Relaxed crystal structures

GdTiAs (I4/mmm), relaxed in r2SCAN:
{"group": "I4/mmm", "cell": {"a": 3.955, "c": 15.864}, "sites": [["Gd", "4e", 0, 0, 0.1766], ["Ti", "4c", 0, 0.5, 0], ["As", "4e", 0, 0, 0.3824]]}

CeAs (Fm-3m), relaxed in PBE:
{"group": "Fm-3m", "cell": {"a": 5.987}, "sites": [["Ce", "4a", 0, 0, 0], ["As", "4b", 0.5, 0.5, 0.5]]}

LaZrAs (I4/mmm), relaxed in r2SCAN:
{"group": "I4/mmm", "cell": {"a": 4.192, "c": 17.039}, "sites": [["La", "4e", 0, 0, 0.1771], ["Zr", "4c", 0, 0.5, 0], ["As", "4e", 0, 0, 0.3817]]}

Ba3RhAs (P3m1), relaxed in r2SCAN:
{"group": "P3m1", "cell": {"a": 5.313, "c": 7.331}, "sites": [["Ba", "1a", 0, 0, 0], ["As", "1b", "1/3", "2/3", 0.2091], ["Ba", "1c", "2/3", "1/3", 0.3543], ["Ba", "1b", "1/3", "2/3", 0.6925], ["Rh", "1c", "2/3", "1/3", 0.7426]]}

LiLa2RuAs (R3m), relaxed in r2SCAN:
{"group": "R3m", "cell": {"a": 4.318, "c": 22.332}, "sites": [["As", "3a", 0, 0, 0], ["La", "3a", 0, 0, 0.415], ["La", "3a", 0, 0, 0.5874], ["Ru", "3a", 0, 0, 0.1633], ["Li", "3a", 0, 0, 0.839]]}

Zr2BeAs2 (P-6m2), relaxed in PBE:
{"group": "P-6m2", "cell": {"a": 3.72, "c": 7.199}, "sites": [["Zr", "2g", 0, 0, 0.2545], ["As", "1c", "1/3", "2/3", 0], ["Be", "1e", "2/3", "1/3", 0], ["As", "1f", "2/3", "1/3", 0.5]]}

LaThGeAs (P4/mmm), relaxed in r2SCAN:
{"group": "P4/mmm", "cell": {"a": 4.342, "c": 6.129}, "sites": [["Th", "1a", 0, 0, 0], ["Ge", "1c", 0.5, 0.5, 0], ["La", "1d", 0.5, 0.5, 0.5], ["As", "1b", 0, 0, 0.5]]}

Th2GaAs (P4/mmm), relaxed in r2SCAN:
{"group": "P4/mmm", "cell": {"a": 4.282, "c": 6.073}, "sites": [["Th", "1a", 0, 0, 0], ["Ga", "1c", 0.5, 0.5, 0], ["Th", "1d", 0.5, 0.5, 0.5], ["As", "1b", 0, 0, 0.5]]}

Th2GaAs (R-3m), relaxed in r2SCAN:
{"group": "R-3m", "cell": {"a": 4.279, "c": 21.208}, "sites": [["Ga", "3a", 0, 0, 0], ["As", "3b", 0, 0, 0.5], ["Th", "6c", 0, 0, 0.2503]]}

LaTh2GaAs2 (Imm2), relaxed in r2SCAN:
{"group": "Imm2", "cell": {"a": 4.255, "b": 6.103, "c": 13.135}, "sites": [["Ga", "2a", 0, 0, 0], ["As", "2a", 0, 0, 0.342], ["As", "2a", 0, 0, 0.6704], ["Th", "2b", 0, 0.5, 0.0047], ["Th", "2b", 0, 0.5, 0.334], ["La", "2b", 0, 0.5, 0.675]]}

Th2InAs (P4/mmm), relaxed in r2SCAN:
{"group": "P4/mmm", "cell": {"a": 4.392, "c": 6.228}, "sites": [["Th", "1a", 0, 0, 0], ["In", "1c", 0.5, 0.5, 0], ["Th", "1d", 0.5, 0.5, 0.5], ["As", "1b", 0, 0, 0.5]]}
